Relaxed crystal structures

Pr2Al3Si (Pmm2), relaxed in r2SCAN:
{"group": "Pmm2", "cell": {"a": 4.328, "b": 4.325, "c": 7.486}, "sites": [["Pr", "1a", 0, 0, 0], ["Pr", "1b", 0, 0.5, 0.4866], ["Al", "1c", 0.5, 0, 0.3238], ["Al", "1c", 0.5, 0, 0.6622], ["Al", "1d", 0.5, 0.5, 0.8314], ["Si", "1d", 0.5, 0.5, 0.1594]]}

ZrAl2Si (I-4m2), relaxed in r2SCAN:
{"group": "I-4m2", "cell": {"a": 3.897, "c": 8.647}, "sites": [["Zr", "2a", 0, 0, 0], ["Al", "2b", 0, 0, 0.5], ["Al", "2c", 0, 0.5, 0.25], ["Si", "2d", 0, 0.5, 0.75]]}

Y2Al3Si (Pmm2), relaxed in r2SCAN:
{"group": "Pmm2", "cell": {"a": 4.002, "b": 4.265, "c": 7.401}, "sites": [["Y", "1a", 0, 0, 0], ["Y", "1b", 0, 0.5, 0.4838], ["Al", "1c", 0.5, 0, 0.3225], ["Al", "1c", 0.5, 0, 0.6599], ["Al", "1d", 0.5, 0.5, 0.8307], ["Si", "1d", 0.5, 0.5, 0.1588]]}

Ac2Al3Si (Pmm2), relaxed in r2SCAN:
{"group": "Pmm2", "cell": {"a": 4.407, "b": 4.746, "c": 7.622}, "sites": [["Ac", "1a", 0, 0, 0], ["Ac", "1c", 0.5, 0, 0.4877], ["Al", "1b", 0, 0.5, 0.3247], ["Al", "1b", 0, 0.5, 0.6637], ["Al", "1d", 0.5, 0.5, 0.8317], ["Si", "1d", 0.5, 0.5, 0.1592]]}
